Relaxed structures from a DFT study of C on N's site next to C on Si's site in Si3N4 (P63/m); on the N site with 3 Si at a mean 1.73 Å

They can include metastable forms, forms that only their symmetry keeps from distorting, and reference structures, such as a clean host or a free molecule. Many lattices were held, and may come from another functional. Learned potentials proposed many of the starting structures, and made any amorphous part.

A supercell with the defect (2 C, 95 N and 71 Si atoms, charge +2, net moment 1 μB), relaxed in HSE06:
168
Lattice="0 -13.173 0 11.4082 -6.5865 0 -3.8027 6.5865 11.6245" pbc="T T T"
N 8.677 -15.373 0.726
Si 5.493 -14.827 0.722
Si 10.057 -14.333 0.725
Si 1.805 -13.893 0.732
N 5.119 -13.102 0.718
N 1.368 -11.252 0.735
N 8.962 -11.214 0.72
Si -0.221 -10.511 0.739
Si 7.374 -10.514 0.714
N 0.014 -8.809 0.733
N 4.835 -8.762 0.727
N 7.591 -8.796 0.72
Si 1.602 -8.159 0.729
Si 9.177 -8.123 0.73
Si 6.23 -7.736 0.726
N 1.363 -6.442 0.727
N 9.052 -6.395 0.736
N 5.371 -4.443 0.728
C 3.19 -4.021 0.728
C 4.48 -3.316 0.727
N 0.931 -2.128 0.729
N 2.727 -4.391 1.956
Si 1.305 -5.481 2.142
N 10.425 -17.601 2.207
Si 7.892 -15.858 2.195
N 6.33 -15.115 2.204
N 10.019 -13.382 2.181
N 2.29 -13.321 2.213
Si 5.174 -12.075 2.162
Si 9.782 -11.667 2.174
Si 2.219 -11.56 2.228
N 3.824 -10.988 2.169
N 6.574 -11.045 2.159
Si 4.041 -9.268 2.179
N 2.438 -8.596 2.179
N 10.007 -8.567 2.193
N 6.2 -6.772 2.165
Si 9.032 -5.455 2.203
Si 6.095 -5.045 2.194
N -0.022 -4.398 2.159
N 7.679 -4.397 2.216
Si 0.156 -2.693 2.216
Si 3.61 -3.888 3.519
N 3.806 -2.173 3.469
Si 5.425 -14.687 3.616
Si 10.044 -14.318 3.648
N 5.185 -12.977 3.635
N 8.968 -11.211 3.628
Si 7.375 -10.513 3.62
N 0.015 -8.765 3.648
N 4.825 -8.76 3.629
N 7.59 -8.792 3.618
Si 1.612 -8.114 3.632
Si 6.222 -7.735 3.625
N 1.454 -6.373 3.599
N 5.176 -4.605 3.59
N 1.02 -2.196 3.625
Si 2.405 -1.159 3.634
N 8.666 -15.357 3.655
N 1.38 -11.156 3.67
Si -0.216 -10.475 3.674
Si 9.179 -8.116 3.655
N 9.031 -6.391 3.66
N 2.794 -4.38 4.988
Si 5.177 -12.018 5.087
Si 2.208 -11.644 5.113
N 3.798 -10.976 5.091
N 6.58 -11.002 5.08
Si 4.019 -9.259 5.087
N 2.435 -8.55 5.088
N -1.395 -6.785 5.097
N 6.192 -6.785 5.072
Si 1.396 -5.418 5.055
Si 8.988 -5.426 5.109
Si -1.594 -5.063 5.083
Si 6.005 -5.062 5.073
N 0.003 -4.392 5.065
N 7.598 -4.391 5.087
Si 0.206 -2.678 5.097
Si 7.824 -2.676 5.089
N -1.377 -1.976 5.096
N 6.229 -1.974 5.076
N 2.384 -0.206 5.077
N -1.022 2.194 5.131
N 8.624 -15.344 6.546
N 5.208 -12.967 6.539
N 8.979 -11.203 6.534
Si 7.392 -10.494 6.531
N 4.826 -8.759 6.534
N 7.61 -8.775 6.533
Si 1.6 -8.095 6.538
Si -1.381 -7.735 6.549
Si 6.227 -7.736 6.529
N 1.428 -6.367 6.509
N 5.167 -4.614 6.518
Si 3.587 -3.903 6.488
N 1.023 -2.177 6.538
N 3.8 -2.188 6.494
Si 5.395 -1.516 6.528
Si 2.419 -1.148 6.54
N 1.362 -11.207 6.566
Si -0.215 -10.486 6.598
N 0.004 -8.77 6.591
Si 9.202 -8.098 6.552
N 9.037 -6.366 6.57
Si 5.183 -12.018 7.993
N 3.795 -10.978 8.002
N 6.586 -10.993 7.989
Si 4.024 -9.263 7.986
N 2.429 -8.558 7.993
N -1.413 -6.793 8.013
N 6.208 -6.782 7.979
Si 1.381 -5.427 7.969
Si -1.59 -5.058 7.982
Si 6.007 -5.062 7.976
N 0.001 -4.39 7.986
N 2.78 -4.406 7.954
N 7.605 -4.391 8.006
Si 0.217 -2.673 7.993
Si 7.809 -2.678 7.985
N -1.363 -1.96 7.999
N 6.222 -1.982 7.984
N 2.387 -0.201 7.999
Si -2.41 1.169 8.023
Si 2.203 1.524 8.011
N -1.012 2.211 8.095
Si 7.392 -10.477 9.434
N 4.864 -8.771 9.421
N 7.622 -8.765 9.448
Si 6.242 -7.731 9.428
N 1.39 -6.387 9.423
N -2.418 -4.568 9.426
N 5.163 -4.624 9.432
Si 3.572 -3.926 9.426
N 1.024 -2.175 9.448
N 3.786 -2.206 9.44
Si 5.375 -1.532 9.429
Si 2.42 -1.149 9.449
N 5.224 0.191 9.439
Si 1.624 -8.1 9.452
Si -1.397 -7.747 9.454
Si -2.19 -1.527 9.453
N -2.35 0.215 9.48
N 1.372 1.98 9.491
N -2.786 4.393 9.457
N 0.005 -8.759 9.614
Si -0.194 2.699 9.564
Si 5.23 -12.043 10.894
N 3.877 -10.984 10.869
N 6.623 -11.018 10.897
Si 4.091 -9.272 10.881
N 2.528 -8.529 10.865
N 6.216 -6.795 10.894
N -1.511 -6.735 10.877
Si 1.374 -5.488 10.898
Si 5.978 -5.08 10.889
Si -1.581 -4.974 10.867
N 2.773 -4.456 10.891
N 0.024 -4.401 10.91
N 7.582 -4.397 10.914
Si 0.239 -2.681 10.9
Si 7.76 -2.693 10.867
N -1.363 -2.009 10.905
N 6.203 -1.982 10.89
N 2.398 -0.186 10.909
Si -2.499 1.106 10.937
Si 2.293 1.542 10.886
N -1.077 2.196 11.125
